Relaxed surfaces of Bi2NiO6 (P321)

Miller indices refer to the conventional cell with roughly a = 8.7 Å, c = 5.1 Å. A slab's termination, or an adsorbate's site, needn't be the most stable one. Unless it was free, the lattice is the bulk crystal's, which may come from another functional.

A (11-21) slab (24 Bi, 12 Ni and 72 O atoms), relaxed in r2SCAN+rVV10 with the first 42 atoms held:
108
Lattice="10.1225 0 0 -1.2074 10.0503 0 0 0 27.6691" pbc="T T F"
Bi 7.467 1.381 11.34
Bi 0.481 7.579 11.34
O -0.535 5.557 11.712
O 3.155 1.973 11.797
Bi 3.691 4.161 11.838
O 6.078 9.131 11.815
Bi 7.52 5.162 11.917
Bi 4.228 8.083 11.917
Bi 1.175 1.324 12.343
O 9.363 0.436 12.372
O 5.879 3.963 12.496
O 3.368 9.974 12.486
O 2.349 7.242 12.553
Ni 7.708 8.689 12.613
O 0.673 3.345 12.706
O 7.058 6.97 12.942
O -0.684 8.361 13.233
O 7.01 1.743 13.558
O 3.133 5.117 13.801
O 7.928 4.344 13.868
O 4.373 7.595 13.969
Ni 6.392 3.402 14.232
O 1.995 0.957 14.273
Ni 2.678 6.823 14.313
O 7.176 9.077 14.36
O 0.93 6.282 14.489
O 4.671 2.678 14.553
Bi 4.257 0.425 14.659
Bi -0.086 4.278 14.659
O 2.034 8.453 15.031
O 9.855 1.977 15.134
O 5.725 4.869 15.116
Bi 8.005 0.929 15.237
Bi 6.26 7.057 15.157
Bi -0.033 8.059 15.237
O 1.81 3.332 15.691
Bi 3.744 4.221 15.662
O 7.144 2.82 15.805
O 8.448 6.86 15.816
O 6.126 0.088 15.872
Ni 1.362 1.535 15.932
O 3.242 6.242 16.025
O 1.634 8.4 7.06
O 9.329 1.985 7.464
O 6.192 0.591 7.674
Ni 0.135 7.938 7.702
O 2.171 3.089 7.821
O 5.87 5.318 7.774
O 8.663 7.043 7.782
Ni 7.768 1.326 7.95
Bi 7.939 4.726 8.026
Bi 3.629 8.506 8.131
O -0.672 9.373 8.328
Bi 1.051 1.51 8.529
Bi 4.778 2.375 8.503
Bi 1.676 5.144 8.497
O 7.042 2.785 8.646
O 3.581 6.346 8.68
O 5.586 7.678 9.09
Bi 7.571 8.331 9.112
O 3.124 0.961 9.206
O 0.784 7.251 9.199
O 8.33 0.366 9.316
O -0.359 4.439 9.265
Ni 5.223 5.871 9.368
O 4.632 4.159 9.791
O 7.053 5.629 9.904
O 3.16 8.869 10.2
O 5.291 1.389 10.377
O 0.497 2.189 10.445
O 1.779 4.683 10.575
Ni 3.765 0.485 10.888
Ni 0.074 3.956 10.98
O 8.426 8.127 10.994
O 8.477 3.375 11.244
O 4.744 6.225 11.174
O 0.875 9.794 11.301
O -0.499 9.848 16.287
O 3.116 1.208 16.496
O -0.366 4.689 16.953
O 8.23 0.355 17.236
O 0.421 7.265 17.163
O 5.703 7.981 17.335
O 4.638 3.682 17.444
Ni 9.033 6.335 17.537
O 0.846 1.86 17.64
Ni 5.313 9.789 17.682
O 7.336 5.498 17.817
Bi 6.831 3.347 18.005
Bi 2.522 7.023 18
O 3.624 9.228 18.146
O 5.875 1.405 18.207
O 2.353 4.818 18.319
O 8.332 7.833 18.337
Bi -1.129 9.883 18.438
Bi 3.712 0.952 18.48
Bi 0.426 3.677 18.643
O 8.541 2.872 18.946
O 4.373 6.059 18.891
Ni 4.005 4.296 18.999
Bi 6.36 6.933 19.089
O 1.007 9.754 19.089
O -0.436 5.906 19.293
O 3.291 2.684 19.51
O 5.848 9.458 19.488
O 5.678 4.021 19.645
O 0.504 6.694 19.733
O 8.064 0.09 19.91

A (10-10) slab (12 Bi, 6 Ni and 36 O atoms), relaxed in r2SCAN+rVV10 with the first 24 atoms held:
54
Lattice="5.0997 0 0 0 8.744 0 0 0 29.7993" pbc="T T F"
Bi 2.55 3.102 11.745
O 1.419 1.369 12.177
O 1.419 7.405 12.229
O 1.09 4.489 12.433
O 3.56 8.499 12.894
O 4.01 5.623 13.088
O 4.01 3.004 13.29
Bi 0 1.02 13.945
Ni 0 4.372 13.945
Bi 2.55 6.913 13.945
O 1.09 3.004 14.6
O 1.09 5.623 14.803
O 1.539 8.499 14.997
O 4.01 4.489 15.458
O 3.681 1.369 15.713
O 3.681 7.405 15.662
Bi 2.55 3.102 16.146
Ni 2.612 0 16.469
Bi 0 6.048 16.848
O 1.539 1.398 16.993
O 1.419 4.342 17.43
O 1.539 7.591 17.418
O 3.56 3.219 18.045
O 3.681 8.714 18.033
O 1.894 2.76 7.288
O 2.697 3.692 7.526
O 4.357 0.115 7.991
Bi 2.705 7.582 8.365
O 3.943 5.792 8.519
Ni 2.778 4.536 9.101
Bi 5.093 1.52 9.314
O 1.542 5.775 9.336
O 1.381 0.019 9.904
O 1.663 3.293 9.872
O 3.863 4.272 10.526
O 3.44 7.533 10.455
O 3.594 1.372 10.887
Bi 0.005 6.118 10.906
Ni 2.473 8.739 11.425
Bi 5.047 1.697 18.584
O 3.555 5.807 18.568
Ni 2.448 4.387 18.972
Bi 2.485 7.514 19.342
O 1.247 5.704 19.594
O 1.38 3.05 19.669
O 1.351 0.409 20.162
O 4.133 1.249 20.564
O 3.383 4.155 20.604
Ni 4.976 8.44 21.021
O 3.564 7.32 21.14
Bi 5.059 5.361 21.263
Bi 2.297 2.409 21.45
O 0.845 7.222 21.787
O 0.846 3.878 22.331

A (20-21) slab (24 Bi, 12 Ni and 72 O atoms), relaxed in r2SCAN+rVV10 with the first 42 atoms held:
108
Lattice="8.744 0 0 4.372 12.7033 0 0 0 26.7536" pbc="T T F"
Bi 10.014 8.925 11.183
O 2.974 7.608 11.261
O 8.774 7.251 11.54
Ni 4.372 8.782 11.48
O 5.711 10.121 11.469
O 11.747 10.091 11.51
O 8.627 10.507 11.501
Bi 2.696 5.406 11.645
O 5.525 7.355 11.602
O 5.74 0.065 12.112
O 8.989 3.066 12.214
O 7.493 12.648 12.274
Bi 1.831 1.628 12.456
O 3.121 3.311 12.638
O 0.245 0.19 12.698
O 5.74 3.191 12.801
O 9.897 8.604 13.31
Bi 7.068 10.553 13.267
O 4.255 5.451 13.411
O 10.083 5.837 13.444
O 7.375 5.868 13.402
Ni 8.744 7.177 13.432
O 4.402 8.708 13.373
Bi 5.642 7.034 13.729
O 7.346 8.351 13.651
Ni 4.372 3.675 13.976
Bi 7.724 3.675 13.976
Bi 5.642 0.316 14.223
O 11.718 11.703 14.301
Ni 8.744 0.173 14.52
O 1.339 1.513 14.509
O 7.375 1.482 14.55
O 4.255 1.899 14.541
O 8.774 11.346 14.58
O 5.525 11.449 14.642
Bi 11.44 9.5 14.685
O 5.74 4.16 15.152
O 3.121 4.039 15.314
O 8.989 7.161 15.254
Bi 10.575 5.722 15.496
O 8.989 4.284 15.738
O 3.121 7.406 15.678
O 11.921 11.095 7.16
O 1.249 0.62 7.337
O 4.16 0.56 7.311
O 8.725 10.02 7.441
Ni 12.834 12.54 7.594
O 6.997 0.689 7.685
Bi 9.918 11.769 7.738
Bi 9.772 4.689 7.983
O 2.961 3.38 8.19
Bi 3.661 7.702 8.155
Ni 8.822 8.425 8.219
O 8.606 6.648 8.364
O 5.287 6.178 8.495
O 8.585 3.081 8.592
O 5.533 3.456 8.595
Bi 2.761 1.306 8.67
Ni 4.244 4.66 8.682
O 2.827 5.888 8.769
O 10.402 8.667 9.036
O 4.476 12.009 9.244
O 7.484 8.605 9.386
Bi 6.137 10.37 9.359
O 4.504 8.85 9.652
O 7.474 12.065 9.68
O 10.121 11.817 9.817
O 9.896 4.495 10.148
Bi 7.036 6.489 10.095
O 1.416 1.78 10.344
O 4.267 1.397 10.363
Ni 8.757 3.084 10.375
O 7.443 1.72 10.537
O 4.401 4.597 10.456
Bi 5.753 2.923 10.63
O 7.405 4.279 10.664
Ni 8.741 12.323 10.952
Bi 12.031 12.273 11.053
O 5.828 7.346 15.782
O 8.768 0.216 16.346
Bi 2.559 1.965 16.339
O 4.238 9.465 16.344
O 5.561 0.06 16.397
O 7.448 9.971 16.464
Ni 8.719 11.321 16.542
O 10.136 10.022 16.576
O 7.23 12.451 16.818
Ni 4.437 7.742 16.944
Bi 5.517 11.081 16.889
Bi 7.86 7.877 17.021
Bi 5.786 4.342 17.208
O 7.383 2.966 17.538
Ni 8.775 4.14 17.531
O 4.522 6.023 17.496
O 10.178 5.449 17.619
O 7.473 5.504 17.663
Bi 7.175 0.519 17.799
O 1.19 2.827 17.785
O 5.77 8.268 18.226
O 4.206 3.658 18.327
O 3.171 7.801 18.297
O 12.596 11.46 18.349
O 8.891 11.317 18.431
Bi 10.714 9.551 18.596
O 9.106 8.217 18.686
O 5.629 9.51 18.668
Bi 3.059 5.582 18.938
O 9.401 12.423 18.936

A (02-21) slab (24 Bi, 12 Ni and 72 O atoms), relaxed in r2SCAN+rVV10 with the first 42 atoms held:
108
Lattice="8.744 0 0 -4.372 12.7033 0 0 0 26.6104" pbc="T T F"
O 3.033 4.21 10.974
O 5.741 4.18 11.015
Bi 1.676 2.364 11.081
Ni 4.372 11.791 11.32
Bi -1.27 11.548 11.543
O 4.127 6.327 11.717
O -1.368 6.924 11.666
O 1.251 6.803 11.829
Ni 0 8.189 11.79
Bi 5.392 8.189 11.79
O 1.251 9.575 11.751
O -1.368 9.455 11.914
O 4.127 10.052 11.863
Bi -1.27 4.83 12.037
Ni 4.372 4.587 12.26
Bi 6.048 1.311 12.499
O -3.003 12.199 12.565
O 3.033 12.168 12.606
O 4.342 2.797 12.878
O 7.591 2.887 12.959
O 0.117 12.31 12.966
O 1.398 2.633 13.3
O 5.77 5.136 13.32
Bi 2.541 10.236 13.31
O 3.219 4.883 13.661
O -0.03 4.973 13.742
O 0.117 8.163 13.654
O 3.033 8.305 14.014
Bi 1.676 6.459 14.121
O 5.741 8.274 14.055
Ni 0 3.182 14.36
Bi 3.102 2.939 14.583
O -1.368 11.018 14.706
O 5.623 0.966 14.791
O 4.127 10.421 14.757
Bi -3.352 12.284 14.83
Ni 0 12.284 14.83
O -0.245 1.443 14.903
O 1.251 10.898 14.869
O 3.004 0.846 14.954
Bi -1.27 8.925 15.077
Ni 4.372 8.682 15.3
Bi 2.175 1.696 7.313
O 1.278 11.434 7.453
O 0.36 0.126 7.665
O -1.365 9.61 7.675
O 5.613 0.008 7.768
O 4.241 9.487 7.931
Bi -2.893 10.907 8.132
O -1.435 12.573 8.076
O 4.044 2.073 8.326
Bi -1.026 7.556 8.376
O 7.405 2.906 8.487
Ni 4.371 7.877 8.612
O 1.083 5.595 8.742
O 1.302 2.843 8.841
O 4.15 6.08 8.764
Bi 5.415 4.089 8.905
Ni -0.059 4.174 8.859
O -1.474 5.329 8.858
Bi 7.528 0.818 8.989
Ni 4.339 0.462 9.169
O 5.949 7.97 9.455
Bi 1.68 9.985 9.478
O 2.926 8.09 9.662
O 0.124 8.305 9.952
O 0.129 11.48 9.986
O 3.158 11.518 9.958
O 5.734 1.228 10.129
Bi 2.468 6.097 10.23
O -2.961 11.15 10.233
O 3.179 0.805 10.6
O -0.017 0.895 10.728
O 0.1 4.035 10.688
O 1.347 3.644 15.618
O 7.452 3.561 15.678
Bi 6.12 5.396 15.71
O 4.534 3.674 15.877
O -1.052 6.907 15.867
O 4.443 6.909 15.902
Bi 6.874 1.631 16.405
O 1.528 6.728 16.387
O -2.953 9.306 16.369
O 0.05 9.019 16.671
O 3.17 8.98 16.656
O 0.158 12.201 16.665
O 3.074 12.268 16.818
Bi 1.64 10.437 17.134
O -2.819 12.478 17.098
Ni 0.02 7.237 17.364
O 2.924 2.377 17.645
Ni 4.321 3.598 17.647
O 5.509 4.945 17.742
Bi 3.292 6.954 17.668
O 5.477 2.198 17.842
Bi 1.009 3.748 17.774
O -0.329 1.5 17.955
O 2.977 4.818 17.996
O -0.059 5.562 18
Ni 4.386 12.446 17.991
Bi 3.32 0.218 18.218
O -1.486 7.589 18.398
Bi -2.654 9.303 18.477
O 1.236 7.671 18.809
O -1.262 10.76 18.849
O 4.624 10.954 18.815
O 4.508 8.024 19.034
O 1.243 8.929 19.14

A (01-11) slab (18 Bi, 9 Ni and 54 O atoms), relaxed in r2SCAN+rVV10 with the first 27 atoms held:
81
Lattice="8.744 0 0 -4.372 9.1297 0 0 0 27.0229" pbc="T T F"
O 4.489 8.484 11.46
Bi 2.541 1.424 11.826
O 3.033 3.48 11.806
O 5.741 3.523 11.777
O -1.339 8.498 11.847
O 1.369 8.456 11.876
O 0.117 3.494 12.193
Bi 1.676 5.257 12.32
Bi 3.102 8.729 13.055
O -0.03 6.531 13.172
Ni 0 8.426 13.185
O 4.127 1.117 13.252
O 3.219 6.589 13.278
O 7.376 1.697 13.403
O 1.251 1.529 13.516
O -2.974 6.237 13.516
Ni 0 2.849 13.941
Bi 5.392 2.849 13.941
O 1.251 4.168 14.366
O 1.398 8.59 14.367
O -1.368 4.001 14.479
O 4.127 4.581 14.631
O -1.153 8.238 14.605
Ni 4.372 6.401 14.698
O 4.342 8.296 14.711
Bi -1.27 6.098 14.827
Bi 1.676 0.441 15.563
O 2.449 0.124 7.136
O 4.644 6.38 7.379
O 1.386 5.771 7.648
O -1.282 5.531 7.672
Bi -2.22 7.365 7.734
Bi 1.531 2.12 8.068
O -0.15 0.847 8.181
O 5.557 2.269 8.291
Bi 3.138 5.885 8.743
Ni 0.062 5.639 8.946
O 0.143 3.721 8.996
O 3.146 3.705 9.029
O -0.301 7.444 8.959
O 5.699 3.278 9.076
O 2.992 7.995 9.352
O -3.044 7.997 9.519
Bi 1.072 9.057 9.706
Ni 8.675 0.09 9.801
O 1.198 1.444 10.174
O 1.442 5.856 10.181
O -1.194 5.405 10.322
O 4.085 1.689 10.392
Ni 4.318 3.519 10.419
O 4.403 5.393 10.393
O 7.33 1.156 10.481
Bi -1.203 3.274 10.587
Bi -2.733 6.716 11.32
O 0.104 2.211 15.7
Bi 2.562 4.26 16.004
O 3.004 2.212 16.123
O 5.677 2.22 16.088
O 3.056 6.335 16.075
O -3.012 6.392 16.085
O 0.205 6.302 16.275
Bi 1.671 8.049 16.559
O 4.407 0.287 17.32
Bi 7.412 2.415 17.286
O 7.699 0.217 17.375
Ni 4.391 2.18 17.421
O 4.108 3.99 17.493
O -1.312 4.47 17.633
O 1.359 4.435 17.777
Ni -0.011 5.724 18.037
O -2.57 8.987 17.957
Bi 5.438 5.759 18.141
O 1.045 7.128 18.519
O 5.791 2.24 18.606
Ni 0.187 0.005 18.658
O -1.368 6.677 18.689
O 0.179 1.893 18.832
O 3.269 1.996 18.915
O 4.367 7.488 19.018
Bi -0.738 8.706 19.127
Bi 1.732 3.208 19.434

A (20-21) slab (24 Bi, 12 Ni and 72 O atoms), relaxed in r2SCAN+rVV10 with the first 39 atoms held:
108
Lattice="8.744 0 0 4.372 12.7033 0 0 0 26.1538" pbc="T T F"
Bi 7.068 2.364 11.425
O 1.153 0.415 11.468
O 4.402 0.519 11.531
O 8.627 9.966 11.57
O 5.711 10.352 11.602
O 11.747 10.382 11.561
Ni 4.372 11.691 11.591
O 7.346 0.162 11.81
Bi 10.014 11.548 11.888
Bi 3.352 8.189 12.135
Ni 8.744 8.189 12.135
Bi 10.014 4.83 12.381
O 2.974 3.513 12.459
O 8.774 3.156 12.738
Ni 4.372 4.687 12.678
O 3.003 5.996 12.708
O 5.711 6.027 12.667
O 8.627 6.413 12.699
Bi 2.696 1.311 12.844
O 5.525 3.26 12.801
O 10.112 8.674 13.31
O 4.617 11.675 13.413
O 7.493 8.553 13.472
Bi 6.203 10.236 13.655
O 7.493 11.92 13.837
O 4.617 8.798 13.896
O 10.112 11.799 13.999
O 9.897 4.51 14.509
Bi 7.068 6.459 14.465
O 4.255 1.357 14.61
O 1.339 1.743 14.642
O 7.375 1.774 14.601
Ni 8.744 3.083 14.631
O 4.402 4.613 14.571
O 7.346 4.256 14.85
Bi 5.642 2.939 14.928
Ni 8.744 12.284 15.175
Bi 12.096 12.284 15.175
O 2.974 7.608 15.499
O 1.069 2.493 7.439
O 4.706 3.511 7.437
O 7.728 0.675 7.747
O 4.845 0.563 7.812
Bi 6.254 2.199 7.799
O 9.999 3.694 7.889
O 7.34 3.925 8.155
Bi 11.414 11.357 8.321
O 5.497 9.129 8.473
O 8.807 9.13 8.521
O 8.651 5.977 8.605
O 3.088 6.379 8.572
O 5.688 6.488 8.606
O 11.648 8.854 8.618
Ni 4.377 7.73 8.726
Bi 10.004 7.504 8.94
Bi 3.467 4.109 9.093
Ni 8.761 4.218 9.249
Bi 1.203 0.821 9.264
O 7.323 12.049 9.301
Ni 4.387 0.56 9.598
O 3.094 1.919 9.654
Bi 7.106 9.836 9.693
O 4.291 11.732 9.703
O 5.682 1.907 9.779
O 9.934 11.817 9.765
O 8.721 2.494 9.933
O 10.236 4.695 10.299
O 4.615 7.687 10.48
Bi 6.255 6.151 10.571
O 7.624 4.59 10.698
O 4.636 4.716 10.801
O 7.487 7.881 10.819
O 10.159 7.723 11.017
Bi 10.036 8.993 15.384
Ni 4.379 8.82 15.731
O 5.715 10.144 15.728
O 11.777 10.129 15.692
O 8.627 10.505 15.743
O 8.82 7.295 15.769
Bi 2.58 5.459 16.023
O 5.617 7.463 15.968
O 5.788 0.05 16.28
O 8.905 2.961 16.465
O 7.466 12.551 16.49
Bi 1.853 1.564 16.767
O 0.233 0.041 16.865
O 6.13 3.145 17.17
O 2.623 3.473 17.208
O 4.394 5.178 17.253
O 7.494 5.828 17.522
Ni 4.386 3.397 17.551
Ni 8.753 7.182 17.581
O 9.929 8.729 17.569
O 4.284 8.804 17.626
O 10.053 5.966 17.71
Bi 7.071 10.595 17.655
Bi 5.633 6.946 18.031
Bi 7.948 3.682 18.123
O 4.11 1.779 18.244
O 7.421 8.28 18.189
Bi 5.544 0.263 18.326
O 11.609 11.499 18.521
Ni 8.696 0.016 18.621
O 1.11 1.389 18.736
O 7.318 1.278 18.84
Bi 11.455 9.433 18.84
O 8.813 11.363 18.885
O 5.537 11.453 18.931

A (11-21) slab (24 Bi, 12 Ni and 72 O atoms), relaxed in r2SCAN+rVV10 with the first 43 atoms held:
108
Lattice="10.1225 0 0 -1.2074 10.0503 0 0 0 27.4457" pbc="T T F"
O 9.357 1.802 11.285
Ni 0.046 7.659 11.548
Ni 7.662 1.03 11.629
O 5.771 5.214 11.589
O 2.037 3.284 11.676
O 5.914 0.489 11.806
O 8.447 6.936 11.869
Bi 8.034 4.682 11.975
Bi 3.691 8.535 11.975
O 7.018 2.66 12.347
O -0.621 9.126 12.432
Bi 1.121 1.264 12.474
O 3.509 6.234 12.45
Bi 4.951 2.266 12.553
Bi 1.659 5.186 12.553
O 5.587 7.59 13.007
Bi 7.52 8.478 12.979
O 3.31 1.067 13.132
O 0.798 7.078 13.121
O -0.22 4.345 13.188
Ni 5.139 5.793 13.248
O 8.226 0.449 13.341
O 4.489 4.073 13.577
O 6.869 5.465 13.868
O 3.234 8.896 14.194
O 0.564 2.22 14.436
O 5.359 1.448 14.504
O 1.804 4.698 14.604
Ni 3.823 0.505 14.867
Ni 0.109 3.926 14.948
O 8.341 8.111 14.908
O 4.607 6.18 14.996
O 8.483 3.385 15.125
O 0.894 9.832 15.188
Bi 7.467 1.381 15.295
Bi 0.481 7.579 15.295
O -0.535 5.557 15.666
O 3.155 1.973 15.752
Bi 3.691 4.161 15.793
O 6.078 9.131 15.769
Bi 7.52 5.162 15.872
Bi 4.228 8.083 15.872
Bi 1.175 1.324 16.298
O 8.32 3.104 7.654
O 2.372 1.245 7.757
O 9.218 5.569 7.9
O 4.224 6.637 7.91
O 2.053 7.913 8.223
O 5.314 9.203 8.247
O 3.171 2.175 8.268
Ni 7.763 4.679 8.415
O 9.815 0.326 8.522
O 6.053 3.928 8.619
Ni 3.833 8.234 8.636
Bi 5.607 1.486 8.721
Bi 1.055 5.607 8.674
O 7.004 6.226 9.08
Bi 7.342 8.6 9.092
Bi 9.35 2.211 9.203
O 1.004 3.383 9.177
Bi 1.037 9.509 9.237
O 3.212 9.813 9.446
Bi 5.032 5.52 9.522
O 3.121 4.612 9.6
O 7.348 1.493 9.896
O 8.517 4.156 9.917
O -0.554 8.215 9.861
Ni 2.617 2.874 9.956
O 4.594 7.604 10.134
O 1.924 1.209 10.393
O 4.383 2.466 10.501
O 0.672 6.002 10.816
O 1.576 8.548 11.113
O 6.915 9.347 11.08
O 9.351 0.44 16.265
O 5.892 3.967 16.403
O 2.342 7.178 16.427
O 3.394 9.972 16.491
Ni 7.709 8.704 16.552
O 0.634 3.372 16.738
O 7.053 6.971 16.959
O -0.665 8.413 17.111
O 6.924 1.724 17.447
O 7.987 4.296 17.777
O 3.078 5.016 17.821
O 4.383 7.501 17.87
Ni 6.382 3.398 18.144
O 1.984 0.826 18.184
Ni 2.66 6.789 18.257
O 7.225 9.098 18.286
O 4.676 2.684 18.352
O 0.926 6.237 18.545
Bi 4.324 0.455 18.555
Bi -0.069 4.204 18.645
O 1.994 8.451 18.819
O 5.771 4.934 18.965
Bi 6.345 7.061 19.083
Bi -0.099 8.066 19.083
Bi 7.758 0.911 19.161
O 9.638 1.905 19.155
O 8.548 6.789 19.65
Ni 1.138 1.365 19.657
O 1.698 3.043 19.699
Bi 3.774 4.29 19.718
O 4.909 9.854 19.671
O 6.98 2.79 19.761
O 3.234 6.363 19.921
O -0.479 9.784 20.239

A (10-10) slab (12 Bi, 6 Ni and 36 O atoms), relaxed in r2SCAN+rVV10:
54
Lattice="5.0997 0 0 0 8.744 0 0 0 29.0018" pbc="T T F"
O 3.417 4.482 7.287
O 3.247 7.489 7.423
O 3.369 1.38 7.537
Bi 4.78 6.121 7.797
Ni 2.452 0.066 8.333
Bi 2.648 3.1 8.528
O 1.376 1.432 8.981
O 1.268 7.569 9.109
O 1.145 4.474 9.202
O 3.549 8.55 9.719
O 4.099 5.672 9.848
O 4.067 2.966 10.07
Bi 0.046 1.011 10.724
Ni 0.055 4.337 10.698
Bi 2.496 6.881 10.694
O 1.108 2.952 11.395
O 1.134 5.554 11.602
O 1.542 8.521 11.774
O 4.011 4.479 12.207
O 3.642 7.352 12.421
O 3.722 1.352 12.495
Bi 2.585 3.089 12.929
Ni 2.624 8.726 13.24
Bi 5.075 6.014 13.613
O 1.59 1.389 13.793
O 1.4 4.289 14.209
O 1.514 7.596 14.173
O 3.585 3.224 14.829
O 3.7 8.661 14.793
O 3.51 5.761 15.209
Bi 0.025 1.642 15.389
Ni 2.475 4.354 15.762
Bi 2.515 7.461 16.073
O 1.378 5.724 16.507
O 1.458 2.98 16.58
O 1.089 0.107 16.795
O 3.558 4.149 17.228
O 3.966 1.182 17.399
O 3.992 7.324 17.607
Bi 2.604 2.509 18.308
Bi 5.053 5.383 18.277
Ni 5.044 8.709 18.304
O 1.033 7.338 18.932
O 1.001 1.3 19.154
O 1.55 4.178 19.283
O 3.955 0.102 19.8
O 3.832 3.197 19.893
O 3.724 5.804 20.021
Bi 2.451 7.472 20.474
Ni 2.648 4.438 20.669
Bi 0.32 1.749 21.205
O 1.731 5.752 21.465
O 1.853 3.117 21.579
O 1.682 0.11 21.715

A (11-20) slab (18 Bi, 9 Ni and 54 O atoms), relaxed in r2SCAN+rVV10 with the first 27 atoms held:
81
Lattice="5.0997 0 0 0 15.1451 0 0 0 26.7114" pbc="T T F"
Bi 0 4.67 11.602
Bi 0 10.476 11.602
O 3.681 1.768 11.909
O 1.539 3.048 11.88
O 3.56 12.097 11.88
O 1.419 13.377 11.909
O 4.01 6.715 12.027
O 1.09 8.43 12.027
Bi 0 0 12.258
O 1.09 6.06 13.161
O 4.01 9.085 13.161
Ni 2.612 2.524 13.278
O 3.681 4.088 13.308
Ni 0 7.573 13.278
O 1.419 11.057 13.308
Ni 2.488 12.621 13.278
O 1.539 1.051 13.523
O 3.56 14.094 13.523
O 1.539 3.473 14.431
O 3.56 11.672 14.431
Bi 2.55 5.372 14.548
Bi 2.55 9.773 14.548
O 3.681 1.717 14.617
O 4.01 6.918 14.646
O 1.09 8.228 14.646
O 1.419 13.428 14.617
Bi 2.55 0 15.109
O 0.564 0.372 7.147
O 4.536 14.774 7.147
Bi 0.016 3.536 7.437
O 3.213 4.306 7.441
O 1.887 10.839 7.441
Bi 5.084 11.609 7.437
O 1 5.556 7.762
Bi 0 7.573 7.806
O 4.1 9.589 7.762
O 4.18 1.648 8.797
O 0.92 13.497 8.797
Ni 0 0 8.866
Ni 2.414 5.018 8.9
Ni 2.685 10.127 8.9
O 3.578 6.613 9.036
O 1.522 8.532 9.036
O 1.318 3.542 9.169
O 3.781 11.603 9.169
O 3.628 4.099 9.956
O 1.471 11.046 9.956
O 1.19 0.593 10.204
Bi 2.632 2.158 10.171
Bi 2.468 12.987 10.171
O 3.91 14.552 10.204
O 1.519 5.834 10.345
O 3.581 9.311 10.345
Bi 2.55 7.573 10.737
Bi 0.007 2.915 15.989
Bi 5.093 12.23 15.989
O 1.45 5.818 16.243
O 3.65 9.327 16.243
O 3.619 4.504 16.253
O 1.481 10.641 16.253
O 1.186 0.864 16.456
O 3.913 14.281 16.456
Bi 0 7.573 16.751
O 4.128 1.598 17.53
O 0.972 13.547 17.53
Ni 0 0 17.615
O 1.442 3.471 17.573
O 3.658 11.675 17.573
Ni 2.454 5.069 17.655
Ni 2.646 10.076 17.655
O 3.547 6.514 17.916
O 1.553 8.632 17.916
O 1.26 5.96 18.712
O 3.84 9.185 18.712
Bi 2.611 2.307 18.883
Bi 2.489 12.838 18.883
O 3.386 4.202 18.984
O 1.714 10.943 18.984
O 0.614 0.324 19.331
O 4.485 14.821 19.331
Bi 2.55 7.573 19.443

A (21-31) slab (30 Bi, 15 Ni and 90 O atoms), relaxed in r2SCAN+rVV10 with the first 46 atoms held:
135
Lattice="10.1225 0 0 1.3619 13.3654 0 0 0 26.5833" pbc="T T F"
Bi 10.09 10.931 11.007
Ni 6.392 6.17 11.19
Bi 10.037 7.125 11.386
O 0.523 0.991 11.487
O 9.627 12.936 11.55
O 4.671 5.549 11.68
O 5.725 7.811 11.682
O 1.995 3.812 11.837
O 8.448 9.913 11.865
O 3.242 9.367 12.222
Bi 4.257 3.393 12.343
O 5.581 0.431 12.39
O 8.383 1.964 12.401
O 9.855 5.014 12.418
Bi 3.744 7.319 12.372
O 1.81 6.465 12.621
Bi 8.005 4.024 12.777
O 5.702 11.354 12.842
O 7.144 5.998 12.858
Ni 5.247 13.134 12.915
O 10.497 10.623 13.1
O 3.241 1.526 13.205
O 3.499 12.654 13.22
Ni 1.362 4.784 13.3
O 9.58 8.026 13.446
Bi 1.175 1.195 13.503
O 6.126 3.367 13.602
Bi 7.467 0.205 13.675
Ni 8.961 9.8 13.686
Bi 2.483 10.755 13.882
O 0.712 3.2 14.046
O 3.093 4.621 13.983
O 7.24 9.179 14.176
O 8.294 11.441 14.178
O 4.564 7.442 14.333
O 9.656 0.178 14.361
O 5.811 12.997 14.718
Bi 6.827 7.023 14.839
O 8.15 4.061 14.886
O 0.83 5.594 14.897
O 2.301 8.644 14.914
Bi 6.313 10.949 14.868
O 4.379 10.095 15.117
O 6.91 1.619 15.338
Bi 10.574 7.654 15.273
Ni 6.455 3.399 15.411
O 8.153 2.22 7.392
O 4.665 8.387 7.409
Bi 8.564 0.211 7.527
O 1.489 6.886 7.626
O 6.286 11.323 7.593
Bi 10.78 8.952 7.685
O 3.43 12.013 7.769
O 0.684 4.284 7.865
Bi 4.501 10.32 7.953
O 5.57 3.619 8.221
Ni 10.178 5.899 8.232
O 8.411 5.257 8.252
O 8.134 12.832 8.27
O 4.662 1.128 8.435
Bi 7.273 7.35 8.416
Bi 3.678 6.523 8.546
Ni 7.726 11.068 8.596
O 9.507 7.604 8.665
O 2.36 9.593 8.655
Ni 4.099 2.765 8.872
Bi 7.519 3.445 8.937
O 9.535 10.676 8.959
O 2.401 1.992 9.168
O 3.258 4.395 9.24
O 7.081 9.428 9.154
O 9.609 0.293 9.346
O 5.703 6.358 9.482
Bi 1.302 3.654 9.785
Bi 3.099 13.111 9.783
O 0.709 5.715 9.876
O 7.325 1.545 10.036
O 4.403 10.214 10.03
O 9.401 2.897 10.144
Bi 5.508 0.399 10.203
O 7.273 11.667 10.236
O 3.144 7.682 10.298
Ni 2.69 9.517 10.446
O 4.758 2.481 10.482
O 7.877 6.96 10.502
O 0.956 9.006 10.715
Ni 8.954 1.206 10.825
O 2.08 11.253 10.769
O 7.028 4.398 10.894
O 4.922 13.166 11.071
Bi 6.285 9.895 11.242
O 9.705 9.646 15.451
O 1.68 0.9 15.623
O 5.796 5.159 15.625
O 4.694 2.86 15.778
Ni 3.934 8.414 15.777
Bi 3.744 4.779 16.001
O 2.168 11.68 15.982
O 8.597 6.896 16.085
Ni 0.128 0.038 16.212
Bi 10.033 3.862 16.168
O 5.693 8.208 16.416
Bi 3.711 0.93 16.534
O 3.313 6.831 16.49
O 9.521 1.714 16.595
O 9.895 12.737 16.636
O 7.219 10.917 16.744
O 2.116 3.636 16.789
O 6.899 3.284 17.179
Bi 7.609 1.203 17.374
O 10.702 7.261 17.36
O 3.406 9.128 17.372
Bi 9.399 10.677 17.395
O 4.963 12.345 17.446
O 5.695 0.319 17.601
Ni 8.937 6.955 17.859
O 2.09 13.292 17.89
Bi 2.896 11.312 17.987
O 9.193 5.099 18.087
O 8.503 8.751 18.076
Ni 6.647 11.946 18.126
O 3.799 4.861 18.161
O 3.372 1.917 18.37
Bi 6.314 8.567 18.383
O 11.112 10.299 18.364
Ni 2.653 3.506 18.541
O 7.291 6.668 18.523
Bi 2.864 7.335 18.535
O 8.286 11.738 18.831
Bi 7.444 4.235 18.974
O 5.927 10.506 18.989
O 8.055 2.154 19.155
O 4.792 7.656 19.387
O 1.644 4.585 19.756
O 2.214 3.485 20.244
